Relaxed structures: amorphous SiO2/HfO2 with an oxide layer of 75% La and 25% Ge

Each slab has the added oxide between SiO2 below and HfO2 above. Learned potentials melted, quenched and relaxed it. DFT then relaxed only its middle, for up to 12 steps.

A slab (Ge2Hf24La6O109Si24), relaxed in r2SCAN:
165
Lattice="10.5 0 0 0 10.5 0 0 0 29" pbc="T T F"
O 6.786 10.088 5.169
O 1.712 0.873 5.297
O 9.535 0.22 5.374
O 4.285 0.281 5.362
O 4.627 8.132 5.428
O 7.779 2.079 5.728
O 3.583 2.873 5.721
O 4.343 5.45 5.676
O 2.183 6.984 5.744
Si 5.308 9.598 5.779
Si 8.001 0.454 5.907
Si 3.167 1.306 5.93
Si 0.483 0.132 6.109
Si 3.774 6.914 6.14
O 9.868 6.897 6.053
O 8.024 4.979 6.32
O 0.832 9.074 6.382
Si 4.42 4.039 6.504
Si 0.841 7.464 6.531
Si 7.532 3.424 6.652
O 5.934 3.531 6.71
Si 8.569 6.41 6.942
O 7.524 7.674 7.184
O 5.565 9.463 7.376
O 7.997 10.326 7.436
O 3.092 1.121 7.535
O 0.487 0.898 7.556
O 3.866 6.94 7.784
Si 7.041 9.083 7.938
O 8.294 2.97 8.003
O 3.903 4.361 8.018
O 1.005 6.893 8.055
Si 1.804 0.98 8.5
O 9.058 6.115 8.453
Si 3.947 5.738 8.891
Si 0.037 6.097 9.129
O 0.51 4.563 9.344
O 1.695 2.3 9.445
Si 8.155 2.668 9.532
O 6.976 8.934 9.528
O 1.8 10.231 9.493
O 7.151 1.419 9.671
O 5.347 5.374 9.737
O 9.602 2.466 10.211
Si 0.591 3.193 10.214
O 2.99 6.162 10.153
O 7.494 3.921 10.341
O 4.555 8.221 10.334
O 10.441 6.758 10.592
Si 5.897 9.005 10.73
O 5.204 2.769 10.797
Si 5.94 4.276 10.784
Si 6.251 1.513 11.027
O 5.53 0.064 11.144
Si 3.336 7.466 11.126
Si 1.71 10.01 11.105
O 2.07 8.435 11.175
O 0.192 10.117 11.739
O 0.834 3.295 11.806
O 2.616 0.55 11.916
Si 9.995 6.526 12.132
O 6.531 8.44 12.082
O 7.371 1.689 12.208
O 5.992 4.698 12.311
O 8.723 5.575 12.283
O 3.738 7.196 12.667
La 8.883 3.385 12.824
O 9.588 7.937 12.78
La 2.823 2.462 13.025
O 0.735 5.887 12.988
Si 10.424 9.278 13.119
O 5.084 1.76 13.473
La 6.327 6.604 13.526
La 6.577 10.235 13.685
O 1.3 8.9 13.817
O 9.41 10.175 14.07
Si 0.8 5.299 14.52
Hf 2.881 7.895 14.549
O 4.422 9.653 14.592
O 1.429 3.797 14.674
Ge 5.639 2.731 14.781
O 9.68 5.066 14.841
O 7.119 8.355 14.832
O 7.257 3.46 14.932
O 4.397 3.948 14.907
O 4.506 6.793 15.092
O 10.157 1.789 15.369
O 1.711 6.339 15.352
Si 9.346 0.423 15.546
O 2.602 1.34 15.534
O 7.753 0.752 15.705
Ge 3.781 0.091 15.94
O 5.29 1.527 16.152
O 6.705 5.817 16.247
O 2.569 9.114 16.183
Hf 4.74 5.285 16.342
Hf 8.456 4.757 16.392
Hf 1.195 2.555 16.465
O 9.678 9.992 16.843
La 7.654 8.352 16.957
O 0.22 4.254 17.248
O 8.94 6.402 17.444
Hf 6.928 1.67 17.471
O 2.825 3.462 17.526
O 8.312 3.158 17.623
O 4.166 10.163 17.648
O 3.677 6.37 17.694
O 5.516 4.051 17.926
Hf 2.394 8.651 18.147
O 0.349 1.796 18.168
Hf 1.997 5.213 18.239
O 1.113 7.074 18.33
O 7.386 10.393 18.255
O 6.083 8.226 18.812
O 1.058 9.766 18.902
Hf 9.711 10.363 18.957
O 5.727 1.574 19.071
Hf 4.16 2.939 19.124
Hf 9.814 3.271 19.147
Hf 9.852 6.576 19.249
Hf 5.231 10.011 19.325
La 5.676 6.128 19.363
O 9.012 8.436 19.509
O 8.814 1.534 19.736
O 3.418 4.808 19.73
O 0.627 4.87 19.657
O 8.517 5.003 19.695
O 3.614 8.619 19.715
O 3.28 1.349 19.763
O 4.63 3.194 21.346
O 9.881 3.19 21.342
O 4.631 6.693 21.345
O 9.88 6.689 21.343
O 4.63 10.191 21.345
O 9.879 10.189 21.343
O 2.102 3.19 21.541
O 7.353 3.189 21.54
O 2.102 6.692 21.54
O 7.351 6.689 21.538
O 2.102 10.192 21.54
O 7.351 10.19 21.538
Hf 3.214 1.441 21.829
Hf 8.464 1.44 21.825
Hf 3.215 4.943 21.829
Hf 8.465 4.94 21.825
Hf 3.216 8.442 21.828
Hf 8.464 8.441 21.825
Hf 0.627 3.189 22.929
Hf 5.879 3.19 22.93
Hf 0.627 6.689 22.928
Hf 5.878 6.689 22.929
Hf 0.628 10.189 22.929
Hf 5.878 10.189 22.93
O 4.581 1.443 23.303
O 9.83 1.443 23.3
O 4.581 4.947 23.305
O 9.831 4.941 23.301
O 4.581 8.443 23.304
O 7.024 8.439 23.349
O 9.83 8.441 23.3
O 1.773 1.439 23.353
O 7.023 1.44 23.351
O 1.771 4.94 23.351
O 7.023 4.939 23.351
O 1.773 8.44 23.352

A slab (Ge2Hf24La6O109Si24), relaxed in r2SCAN:
165
Lattice="10.5 0 0 0 10.5 0 0 0 29" pbc="T T F"
O 7.659 10.104 5.244
O 9.969 1.146 5.341
O 10.209 9.089 5.254
O 5.078 9.391 5.319
O 5.818 1.536 5.359
O 4.571 6.675 5.435
O 2.568 8.235 5.454
O 1.618 2.688 5.604
Si 6.171 0 5.82
O 4.926 4.071 5.805
O 2.42 5.132 5.845
Si 9.177 10.267 5.774
Si 4.148 8.184 5.908
O 7.561 3.459 5.993
Si 1.2 8.951 5.968
O 1.77 10.483 5.98
Si 0.911 1.338 6.11
Si 6.017 2.934 6.198
Si 4.015 5.354 6.223
Si 1.333 4.062 6.439
O 10.188 4.301 6.445
Si 8.727 3.839 7.083
O 0.701 8.116 7.272
O 6.209 0.022 7.45
O 9.097 10.41 7.414
O 4.386 8.223 7.531
O 0.667 1.459 7.71
O 5.759 2.565 7.769
O 4.184 5.686 7.832
O 8.077 5.046 7.944
O 1.819 3.884 7.96
O 8.884 2.545 8.056
Si 9.695 1.157 8.3
Si 5.887 1.155 8.559
O 0.639 6.218 8.635
Si 4.749 7.035 8.591
O 6.361 6.863 8.801
Si 0.97 7.788 8.807
Si 1.333 4.863 9.17
O 4.429 0.792 9.252
Si 7.278 5.602 9.272
O 10.405 8.748 9.533
O 7.018 1.327 9.715
O 2.28 7.891 9.703
O 9.809 0.705 9.886
O 1.867 0.049 10.141
O 0.118 4.334 10.081
O 2.533 5.322 10.134
O 6.275 4.65 10.156
O 4.472 7.119 10.187
O 8.459 5.962 10.338
Si 0.356 10.03 10.398
Si 3.368 0.683 10.485
Si 2.962 6.772 10.703
O 2.919 2.184 10.962
O 6.869 9.351 10.968
Si 9.753 5.346 11.061
Ge 7.361 0.459 11.208
Si 5.783 4.365 11.696
O 0.021 6.668 11.715
O 3.957 10.268 11.683
O 4.158 4.334 11.871
O 0.196 9.487 11.934
O 9.514 4.198 12.195
O 3.018 7.074 12.237
O 6.301 3.012 12.304
Si 3.15 3.129 12.275
La 5.444 8.344 12.444
O 1.757 4.033 12.602
O 7.834 0.932 12.738
O 6.176 5.681 12.664
Si 10.231 8.02 12.689
Si 0.238 3.627 13.09
O 8.823 7.98 13.397
O 3.583 2.154 13.477
O 0.399 2.126 13.639
La 2.336 10.296 13.563
O 0.826 8.044 13.927
La 6.031 1.88 14.247
O 3.759 8.674 14.164
Ge 6.339 5.405 14.441
La 2.365 6.268 14.406
O 10.45 4.571 14.451
O 5.869 10.033 14.472
O 7.67 4.188 14.577
O 6.383 7.093 14.905
O 5.039 4.414 15.063
Si 9.081 4.303 15.426
O 2.099 0.825 15.604
Hf 1.079 2.554 15.618
O 2.308 4.099 15.715
Hf 5.202 8.63 15.705
La 9.611 7.804 15.797
O 9.562 2.916 16.103
O 3.786 6.983 16.055
O 8.822 5.624 16.283
O 1.063 6.747 16.609
Hf 3.939 4.244 16.894
O 4.137 2.247 17.082
O 3.94 9.417 17.149
O 6.809 1.892 17.22
O 9.294 9.561 17.18
O 6.509 9.26 17.318
Hf 2.623 7.729 17.54
O 1.42 9.403 17.477
O 1.257 2.165 17.571
O 5.504 5.53 17.595
Hf 2.703 0.628 17.719
Hf 7.836 0.325 17.791
O 2.775 5.678 18.184
La 7.8 5.721 18.48
O 9.696 4.298 18.65
O 9.647 7.27 18.593
Hf 5.498 2.275 18.879
Hf 0.699 5.757 18.873
Hf 0.037 9.31 18.915
O 9.422 0.775 18.999
O 4.199 3.821 19.01
Hf 5.319 9.244 19.012
O 4.255 0.564 19.079
Hf 0.036 2.53 19.09
O 3.977 7.748 19.13
Hf 4.594 5.821 19.304
O 1.497 0.442 19.459
O 6.753 0.378 19.475
O 6.792 3.845 19.525
O 6.52 7.461 19.524
O 1.446 7.606 19.455
O 1.443 3.959 19.596
O 0.266 2.236 21.121
O 5.516 2.238 21.125
O 0.271 5.739 21.124
O 5.519 5.737 21.124
O 0.269 9.241 21.124
O 5.519 9.24 21.126
O 2.794 2.238 21.323
O 8.045 2.237 21.321
O 2.798 5.736 21.322
O 8.047 5.738 21.319
O 2.797 9.238 21.322
O 8.046 9.238 21.328
Hf 1.684 0.487 21.607
Hf 6.934 0.487 21.61
Hf 1.684 3.988 21.608
Hf 6.933 3.987 21.608
Hf 1.686 7.487 21.608
Hf 6.935 7.487 21.61
Hf 4.269 2.237 22.712
Hf 9.521 2.236 22.709
Hf 4.272 5.736 22.711
Hf 9.52 5.736 22.709
Hf 4.271 9.238 22.711
Hf 9.524 9.236 22.712
O 0.319 0.488 23.081
O 3.126 0.488 23.134
O 5.567 0.489 23.083
O 8.377 0.489 23.136
O 0.316 3.987 23.079
O 3.125 3.988 23.137
O 5.567 3.986 23.081
O 8.375 3.987 23.132
O 0.318 7.489 23.08
O 3.127 7.488 23.133
O 5.568 7.486 23.082
O 8.377 7.485 23.136

A slab (Ge2Hf24La6O109Si24), relaxed in r2SCAN:
165
Lattice="10.5 0 0 0 10.5 0 0 0 30" pbc="T T F"
O 7.376 3.233 5.26
O 6.539 0.26 5.668
Si 7.037 1.801 6.045
O 9.09 5.178 6.16
O 6.461 5.6 6.214
Si 7.638 4.477 6.301
O 8.537 1.467 6.573
O 10.352 9.984 6.63
O 4.227 7.091 6.674
O 6.605 8.215 6.732
O 5.668 2.308 6.785
O 0.634 2.072 6.853
O 10.481 7.232 6.888
Si 6.073 9.755 6.885
Si 5.798 6.813 7.043
O 4.453 9.65 7.021
Si 9.944 0.983 7.159
O 2.06 8.692 7.155
O 3.15 3.108 7.25
O 0.946 4.693 7.262
Si 10.15 5.696 7.285
Si 0.469 8.68 7.405
Si 3.575 8.362 7.492
Si 1.544 3.213 7.591
O 7.687 3.846 7.799
Si 4.573 2.698 7.911
O 6.627 10.364 8.3
O 5.784 6.479 8.65
O 9.738 0.863 8.76
O 5.279 3.87 8.825
O 9.519 5.755 8.779
O 4.537 1.378 8.867
O 0.088 8.867 8.987
O 3.736 7.984 9.081
O 1.504 2.949 9.179
Si 6.876 3.673 9.183
Si 5.978 0.838 9.432
O 6.957 2.111 9.66
Si 4.728 6.944 9.847
Si 10.428 10.286 9.782
O 7.775 4.458 10.247
Si 8.941 5.585 10.238
O 1.284 0.565 10.251
Si 1.35 2.153 10.576
O 3.736 5.932 10.568
O 5.755 0.036 10.822
O 8.226 6.853 10.919
O 10.329 5.182 11.014
O 5.715 7.665 10.961
O 9.72 9.861 11.165
O 0.02 2.629 11.437
O 2.575 2.52 11.547
Si 6.863 6.906 11.815
O 6.2 5.423 12.083
Si 10.304 4.055 12.21
La 2.16 6.185 12.171
Si 5.077 0.229 12.293
O 3.461 10.409 12.337
O 4.981 1.864 12.449
O 0.07 7.65 12.605
Si 10.207 9.206 12.568
Si 3.603 2.629 12.77
O 8.828 4.485 12.825
O 3.945 4.236 12.867
O 3.315 7.836 13.194
O 1.04 10.052 13.222
O 0.916 4.459 13.263
Si 5.388 4.837 13.322
O 7.269 7.397 13.296
O 5.71 9.931 13.523
Ge 2.716 9.412 13.556
O 9.136 9.636 13.687
O 8.817 2.041 13.854
O 6.224 3.531 13.925
Ge 7.976 3.511 13.999
O 3.07 2.225 14.261
O 5.17 5.795 14.584
La 9.319 6.789 14.582
Hf 10.038 0.696 14.655
La 5.702 8.134 14.909
O 1.287 6.896 15.05
O 2.961 9.418 15.331
O 8.133 4.424 15.48
O 0.806 2.113 15.595
Si 2.34 2.623 15.662
O 2.406 4.281 15.842
O 0.237 9.588 15.822
O 7.909 8.221 15.948
Si 1.539 5.665 16.091
O 8.929 0.812 16.273
La 5.687 4.119 16.48
O 0.021 5.355 16.58
Hf 1.668 8.595 16.694
O 3.161 1.953 16.918
Hf 9.017 9.408 17.003
La 9.477 3.239 17.128
O 6.028 6.139 17.236
O 2.473 6.579 17.151
O 10.368 7.949 17.669
O 7.299 3.068 17.935
O 1.795 9.891 18.337
O 4.613 9.76 18.472
Hf 3.394 0.841 18.641
O 4.485 4.505 18.627
O 1.23 4.694 18.732
O 8.406 5.655 18.702
O 8.267 10.118 18.691
Hf 2.997 5.896 19.053
Hf 6.453 5.95 19.129
Hf 10.226 6.225 19.053
O 5.106 1.776 19.444
O 9.918 2.531 19.391
O 4.506 7.026 19.677
O 1.699 7.272 19.695
La 7.631 2.025 19.895
O 2.604 2.253 19.926
O 6.819 7.774 19.884
Hf 4.962 8.915 20.189
Hf 1.138 9.089 20.23
Hf 4.449 3.406 20.323
Hf 0.929 3.462 20.285
O 9.829 7.78 20.264
Hf 8.3 9.045 20.349
O 6.257 4.482 20.619
O 3.037 9.909 20.688
O 2.9 4.758 20.785
O 10.201 5.013 20.781
O 6.525 10.192 20.815
O 10.022 10.243 20.805
O 1.213 3.595 22.42
O 4.707 3.596 22.419
O 8.21 3.6 22.414
O 1.207 8.846 22.417
O 4.715 8.848 22.415
O 8.206 8.848 22.417
O 1.208 0.871 22.617
O 4.712 0.871 22.61
O 8.21 0.876 22.601
O 1.212 6.121 22.612
O 4.71 6.123 22.608
O 8.209 6.124 22.61
Hf 2.96 5.006 22.904
Hf 6.458 5.008 22.9
Hf 9.959 5.01 22.9
Hf 2.959 10.259 22.9
Hf 6.462 10.256 22.899
Hf 9.957 10.258 22.901
Hf 1.209 2.344 24.004
Hf 4.711 2.341 24.002
Hf 8.209 2.342 23.996
Hf 1.21 7.593 24
Hf 4.711 7.592 24
Hf 8.209 7.593 24.001
O 2.961 1.193 24.427
O 6.464 1.192 24.424
O 9.955 1.195 24.427
O 2.959 3.634 24.378
O 6.458 3.633 24.37
O 9.958 3.636 24.371
O 2.961 6.445 24.428
O 6.458 6.442 24.427
O 9.959 6.444 24.426
O 2.96 8.886 24.369
O 6.459 8.885 24.375
O 9.954 8.886 24.372

A slab (Ge2Hf24La6O109Si24), relaxed in r2SCAN:
165
Lattice="10.5 0 0 0 10.5 0 0 0 30" pbc="T T F"
O 6.931 1.698 5.413
O 6.355 4.455 5.643
O 7.755 9.486 5.637
O 8.863 3.273 5.762
O 6.727 7.056 5.912
O 9.401 7.14 6
Si 7.271 3.165 6.057
Si 6.895 0.259 6.215
O 5.298 10.439 6.217
O 0.881 2.665 6.25
O 4.234 6.1 6.327
Si 8.002 7.991 6.299
Si 5.842 5.8 6.458
O 1.516 6.285 6.466
O 3.029 1.208 6.835
Si 10.006 3.238 6.899
O 3.01 3.944 6.857
Si 10.464 6.344 7.006
Si 2.876 5.554 7.051
Si 2.219 2.569 7.169
O 10.113 4.796 7.345
Si 4.367 0.51 7.42
O 7.133 3.147 7.67
O 7.339 0.576 7.774
O 8.03 8.326 7.884
O 6.109 5.636 8.045
O 9.803 2.257 8.218
O 5.075 1.674 8.323
O 10.271 7.116 8.43
O 4.183 9.731 8.383
Si 6.678 1.872 8.54
O 1.797 2.549 8.749
O 2.779 5.827 8.651
Si 8.895 7.682 9.089
O 5.817 8.023 9.288
Si 6.226 6.477 9.399
Si 0.356 2.491 9.474
Si 4.553 8.93 9.715
O 7.828 6.532 9.794
O 7.131 2.141 10.065
Si 3.415 6.216 10.104
O 0.261 3.954 10.228
O 3.414 7.855 10.226
O 5.026 5.821 10.344
O 9.249 8.642 10.312
O 0.26 1.169 10.413
O 5.122 9.999 10.796
O 2.643 0.064 10.959
O 2.419 5.414 11.107
O 0.2 6.618 11.061
Si 0.82 5.122 11.23
Si 1.132 0.31 11.488
Si 10.102 8.062 11.577
Si 7.285 2.357 11.675
Ge 4.106 0.514 11.806
O 4.117 2.238 11.932
O 0.566 9.341 11.897
O 8.778 2.903 12.087
O 6.273 3.554 12.19
O 7.01 0.893 12.321
O 0.379 4.542 12.723
O 1.349 1.258 12.758
O 9.296 7.703 12.903
Si 4.814 3.306 12.984
O 6.622 8.704 13.235
Si 9.523 3.73 13.303
O 3.842 4.532 13.271
La 7.208 6.466 13.289
O 4.729 0.065 13.395
Si 6.397 10.28 13.394
O 8.504 4.675 14.076
Ge 1.011 1.52 14.44
O 10.12 2.687 14.409
O 5.305 2.781 14.46
O 2.091 7.522 14.471
O 6.905 0.267 14.837
La 2.283 4.885 14.95
O 5.779 5.885 14.995
La 10.282 8.248 15.03
O 0.124 0.177 15.058
O 2.328 2.327 15.172
O 8.249 7.06 15.656
O 4.005 9.162 15.733
O 0.288 5.806 15.847
Si 2.775 8.13 15.787
Hf 5.791 4.163 16.03
La 4.772 0.982 16.067
La 8.669 1.301 16.122
La 6.029 7.875 16.394
O 3.429 6.719 16.53
O 6.736 2.483 16.676
Hf 9.104 5.583 16.83
O 1.559 8.624 16.756
O 4.103 3.715 16.94
O 9.175 3.566 17.189
O 9.504 9.302 17.214
O 6.494 10.214 17.263
O 7.026 4.995 17.423
Si 3.511 6.811 18.177
O 4.484 8.052 18.442
O 9.654 6.705 18.491
Hf 0.481 8.474 18.528
Hf 7.913 9.567 18.469
O 2.939 1.625 18.645
Hf 7.675 3.282 18.577
O 6.96 7.863 18.579
O 8.557 1.296 18.667
O 1.999 6.965 18.763
O 4.05 5.506 18.931
Hf 3.781 3.37 19.033
O 5.748 2.671 19.188
O 1.659 9.636 19.529
O 9.545 9.432 19.848
O 8.479 4.523 19.903
O 2.268 4.151 20.122
Hf 5.59 8.286 20.195
O 6.912 9.96 20.239
Hf 2.503 0.649 20.355
Hf 9.025 6.285 20.447
O 4.381 10.071 20.418
Hf 9.315 0.785 20.563
Hf 5.761 1.117 20.586
Hf 2.349 6.011 20.588
O 0.58 1.557 20.882
O 0.483 6.889 20.927
O 7.622 1.926 21.038
O 3.99 2.125 21.009
O 3.996 7.232 21.024
O 7.411 7.295 21.019
O 2.263 0.712 22.661
O 5.766 0.713 22.66
O 9.261 0.706 22.658
O 2.257 5.961 22.659
O 5.764 5.963 22.656
O 9.266 5.956 22.657
O 2.264 3.237 22.849
O 5.763 3.239 22.847
O 5.763 8.489 22.848
O 9.265 8.484 22.85
O 9.263 3.232 22.853
O 2.263 8.487 22.85
Hf 0.513 2.119 23.142
Hf 4.013 2.122 23.142
Hf 7.512 2.119 23.143
Hf 0.513 7.367 23.143
Hf 4.012 7.373 23.139
Hf 7.512 7.37 23.138
Hf 2.263 4.705 24.241
Hf 5.763 4.706 24.238
Hf 9.263 4.704 24.241
Hf 2.263 9.954 24.242
Hf 5.764 9.955 24.241
Hf 9.263 9.953 24.241
O 0.511 0.744 24.613
O 4.013 0.747 24.613
O 7.514 0.746 24.617
O 0.51 5.995 24.618
O 4.011 5.997 24.609
O 7.513 5.997 24.609
O 0.514 3.553 24.668
O 4.014 3.556 24.667
O 7.51 3.556 24.668
O 0.514 8.803 24.669
O 4.014 8.805 24.669
O 7.512 8.805 24.664

A slab (Ge2Hf24La6O109Si24), relaxed in r2SCAN:
165
Lattice="10.5 0 0 0 10.5 0 0 0 29" pbc="T T F"
O 0.493 5.216 5.019
O 2.573 7.153 5.207
O 10.473 7.84 5.462
O 10.097 2.412 5.622
Si 1.056 6.641 5.644
O 5.292 7.533 5.726
O 3.752 9.564 5.759
O 7.954 8.522 5.872
Si 0.107 3.94 6.011
O 7.368 5.939 6.087
Si 3.743 7.962 6.059
O 5.491 1.182 6.225
Si 6.806 7.455 6.342
O 10.063 10.273 6.349
Si 9.496 8.738 6.414
O 2.925 1.389 6.498
Si 4.159 0.345 6.651
Si 9.605 1.288 6.731
O 1.523 3.655 6.715
O 8.011 1.134 6.759
O 6.892 3.44 6.879
O 9.396 4.462 6.949
Si 7.82 4.749 7.112
Si 6.64 1.864 7.156
O 1.114 6.364 7.236
Si 2.595 2.684 7.388
O 3.295 7.754 7.623
O 3.906 3.559 7.707
O 6.683 7.696 7.954
O 9.544 8.254 7.975
O 10.08 1.79 8.225
O 5.128 5.672 8.175
O 4.412 10.347 8.187
Si 2.109 6.927 8.368
O 7.615 5.301 8.63
O 6.284 1.548 8.722
O 2.072 2.208 8.825
Si 4.027 4.717 8.828
Si 6.416 6.373 8.838
O 0.817 10.142 8.896
Si 0.798 1.249 9.118
O 2.715 5.618 9.101
Si 0.015 8.754 9.223
O 1.24 7.722 9.446
Si 5.155 0.63 9.459
O 4.519 4.121 10.219
O 4.093 1.533 10.278
O 6.259 6.648 10.428
O 0.477 1.497 10.646
O 9.723 8.816 10.648
O 5.874 10.208 10.579
Si 4.061 2.894 11.178
O 2.51 3.216 11.616
O 8.565 6.35 11.622
Si 7.043 6.955 11.791
O 0.142 4.494 11.926
Si 0.051 0.904 12.04
O 8.963 0.841 12.11
O 6.685 8.443 12.236
Si 10.186 8.609 12.229
Si 5.82 9.854 12.188
O 0.444 7.136 12.312
O 5.039 2.817 12.399
Si 9.933 5.868 12.388
O 0.706 9.936 12.419
Si 1.276 3.482 12.592
O 4.354 9.788 12.777
O 0.646 2.007 13.064
O 6.538 6.045 13.148
O 6.698 0.402 13.184
O 9.159 8.597 13.436
Si 8.125 1.151 13.463
O 7.997 2.743 13.79
O 1.596 4.061 14.032
O 9.365 5.554 13.965
La 2.591 10.34 14.323
Ge 7.675 5.594 14.353
La 5.665 2.758 14.542
O 9.019 0.719 14.767
O 3.627 1.78 14.891
O 4.307 4.493 15.299
O 1.142 8.883 15.482
O 4.181 9.082 15.587
La 9.696 2.935 15.702
Hf 2.621 3.361 15.66
La 9.358 9.19 15.713
O 7.264 4.828 15.754
La 3.752 6.562 15.797
O 1.19 1.859 16.048
O 6.283 0.973 16.061
O 6.862 8.568 16.077
Ge 5.638 9.838 16.135
O 1.821 5.145 16.242
O 8.138 3.015 17.619
O 2.846 0.05 17.823
O 2.832 3.206 17.774
O 5.516 6.593 17.808
O 0.081 10.465 17.823
O 5.622 3.216 17.934
O 0.23 3.336 17.941
O 2.943 6.636 17.903
O 8.061 6.684 17.879
La 1.59 8.57 17.898
O 5.46 9.975 17.948
O 7.998 10.125 17.913
O 0.23 6.573 17.955
Hf 6.856 4.932 18.128
Hf 6.851 1.428 18.177
Hf 1.531 1.515 18.189
Hf 1.575 5.04 18.265
Hf 6.906 8.318 18.307
Hf 4.202 3.231 19.447
Hf 9.427 3.176 19.486
Hf 4.24 6.729 19.493
Hf 9.464 6.681 19.474
Hf 9.421 10.198 19.483
Hf 4.073 10.307 19.48
O 8.27 4.855 19.561
O 3.191 8.521 19.647
O 8.266 1.471 19.664
O 3.078 4.933 19.706
O 8.322 8.42 19.727
O 5.583 1.401 19.817
O 3.01 1.585 19.759
O 0.323 1.484 19.901
O 5.638 4.977 19.861
O 5.679 8.302 19.922
O 0.278 8.507 19.898
O 0.301 4.942 19.961
O 4.453 3.209 21.589
O 9.704 3.204 21.579
O 4.452 6.705 21.59
O 9.702 6.703 21.58
O 4.453 10.205 21.587
O 9.703 10.203 21.583
O 1.734 3.201 21.783
O 6.983 3.202 21.774
O 1.733 6.704 21.785
O 6.979 6.7 21.781
O 1.733 10.202 21.787
O 6.982 10.201 21.773
Hf 0.62 1.451 22.068
Hf 5.868 1.451 22.064
Hf 5.866 4.949 22.072
Hf 0.621 4.952 22.065
Hf 0.619 8.451 22.068
Hf 5.868 8.452 22.067
Hf 3.205 3.201 23.176
Hf 8.456 3.199 23.164
Hf 3.205 6.702 23.177
Hf 8.457 6.698 23.166
Hf 3.207 10.202 23.175
Hf 8.454 10.2 23.165
O 4.503 1.455 23.541
O 9.751 1.454 23.539
O 9.752 4.949 23.536
O 9.752 8.448 23.539
O 4.505 8.454 23.545
O 7.309 1.449 23.588
O 2.06 1.452 23.6
O 7.31 4.947 23.594
O 2.06 4.952 23.596
O 4.503 4.952 23.551
O 2.061 8.452 23.599
O 7.311 8.453 23.589

A slab (Ge2Hf24La6O109Si24), relaxed in r2SCAN:
165
Lattice="10.5 0 0 0 10.5 0 0 0 29" pbc="T T F"
O 1.396 0.926 5.012
O 4.021 1.155 5.054
O 2.792 8.955 5.059
O 6.609 2.054 5.207
O 0.823 3.657 5.317
Si 2.76 0.124 5.472
O 9.337 1.757 5.459
O 4.261 6.503 5.509
O 4.731 3.863 5.582
Si 0.438 2.083 5.702
Si 5.057 2.26 5.74
O 1.676 6.366 5.907
Si 2.963 7.455 5.89
O 9.622 5.495 6.119
Si 7.914 2.068 6.213
Si 0.707 5.04 6.256
Si 5.08 5.308 6.307
O 6.716 5.609 6.32
O 8.079 3.522 6.917
Si 8.201 5.135 6.889
O 2.84 0.066 7.091
O 0.707 1.94 7.284
O 7.493 1.018 7.403
O 5.08 1.998 7.353
O 3.342 8.028 7.367
O 5.368 9.921 7.666
O 1.086 4.467 7.768
O 4.499 5.243 7.836
Si 3.788 9.513 7.86
Si 6.01 0.874 8.082
O 8.447 5.785 8.346
Si 0.792 3.009 8.487
O 9.854 3.003 9.211
Si 4.372 5.514 9.393
O 3.337 9.356 9.433
O 3.169 6.587 9.499
O 1.874 2.8 9.637
O 5.809 0.984 9.659
Si 8.912 5.844 9.915
O 4.042 4.106 10.099
O 0.033 5.822 10.097
O 5.604 6.163 10.231
Si 3.044 8.005 10.28
O 7.868 2.052 10.579
Si 9.078 3.072 10.615
O 8.363 4.534 10.722
Si 2.679 3.598 10.788
O 8.505 7.118 10.801
O 1.548 7.827 10.894
Si 6.532 1.306 11.072
Si 1.002 6.292 11.31
O 2.018 4.967 11.448
O 4.09 7.936 11.508
Si 5.272 6.833 11.709
O 6.907 0.039 11.926
O 10.101 2.815 11.854
O 5.552 2.27 11.983
O 2.919 2.531 11.952
O 6.519 7.67 12.202
Si 8.092 7.377 12.371
O 4.846 5.702 12.784
Si 4.156 1.983 12.871
O 0.664 6.557 12.857
O 8.858 8.685 12.922
O 3.94 0.45 13.272
O 10.045 0.467 13.26
Si 9.736 2.048 13.261
O 8.123 2.12 13.432
O 8.257 6.177 13.45
Hf 7.877 10.342 13.649
La 6.653 4.139 13.702
La 0.751 8.946 13.755
La 2.762 5.795 14.011
O 4.314 3.077 14.067
O 2.917 8.112 14.12
O 6.375 9.266 14.311
O 0.024 2.752 14.491
Hf 4.479 9.421 14.637
O 9.92 7.929 15.318
O 6.553 5.923 15.508
O 8.139 0.357 15.63
O 6.601 2.813 15.584
O 9.331 4.767 15.588
Hf 8.476 6.486 15.613
Si 10.186 3.441 15.929
O 4.463 0.37 15.954
O 3.525 5.054 16.029
O 4.708 8.131 16.338
La 4.326 2.687 16.414
Ge 7.661 1.762 16.482
O 1.021 9.39 16.524
O 1.117 3.654 16.63
O 1.192 6.674 16.794
O 9.206 2.581 16.949
Hf 5.042 6.206 16.861
Si 0.152 7.949 16.906
O 9.176 7.161 17.458
O 5.595 4.327 17.639
O 6.619 1.43 17.903
Hf 1.773 5.12 17.908
La 4.939 9.826 18.008
O 3.058 1.093 18.14
O 3.507 6.151 18.373
O 6.428 6.643 18.373
Hf 1.478 10.192 18.37
O 9.999 0.418 18.5
O 0.319 8.398 18.63
O 7.223 9.409 18.666
O 10.415 5.032 18.807
O 2.847 8.925 18.945
O 2.113 3.535 19.274
Ge 8.783 9.949 19.271
Hf 6.329 4.775 19.396
La 10.143 2.78 19.619
O 7.794 3.386 19.654
Hf 10.072 6.829 19.723
Hf 6.572 1.795 19.927
Hf 3.23 2.053 19.95
O 5.071 3.202 19.924
Hf 3.422 7.306 19.979
Hf 6.874 7.745 20.001
O 5.073 8.496 20.085
O 1.547 0.856 20.311
O 1.51 6.407 20.328
O 8.841 8.528 20.302
O 4.902 0.71 20.355
O 8.334 0.766 20.415
O 8.2 6.029 20.355
O 5.079 5.962 20.502
O 3.21 1.98 22.062
O 6.7 1.98 22.063
O 10.201 1.98 22.06
O 3.208 7.229 22.061
O 6.702 7.23 22.061
O 10.205 7.231 22.06
O 10.205 4.7 22.249
O 3.207 4.699 22.251
O 6.709 4.7 22.253
O 6.699 9.949 22.262
O 3.204 9.95 22.26
O 10.201 9.951 22.263
Hf 1.452 0.562 22.544
Hf 4.952 0.567 22.549
Hf 8.449 0.563 22.546
Hf 1.456 5.814 22.538
Hf 4.957 5.817 22.538
Hf 8.456 5.814 22.539
Hf 3.205 3.228 23.645
Hf 6.705 3.229 23.647
Hf 10.203 3.227 23.643
Hf 3.203 8.475 23.649
Hf 10.201 8.474 23.649
Hf 6.699 8.474 23.65
O 1.453 1.928 24.016
O 4.953 1.932 24.026
O 8.45 1.929 24.019
O 1.452 7.175 24.016
O 4.954 7.177 24.02
O 8.453 7.177 24.018
O 1.454 4.37 24.063
O 4.955 4.374 24.064
O 8.457 4.372 24.069
O 1.452 9.617 24.072
O 4.95 9.621 24.078
O 8.449 9.618 24.074
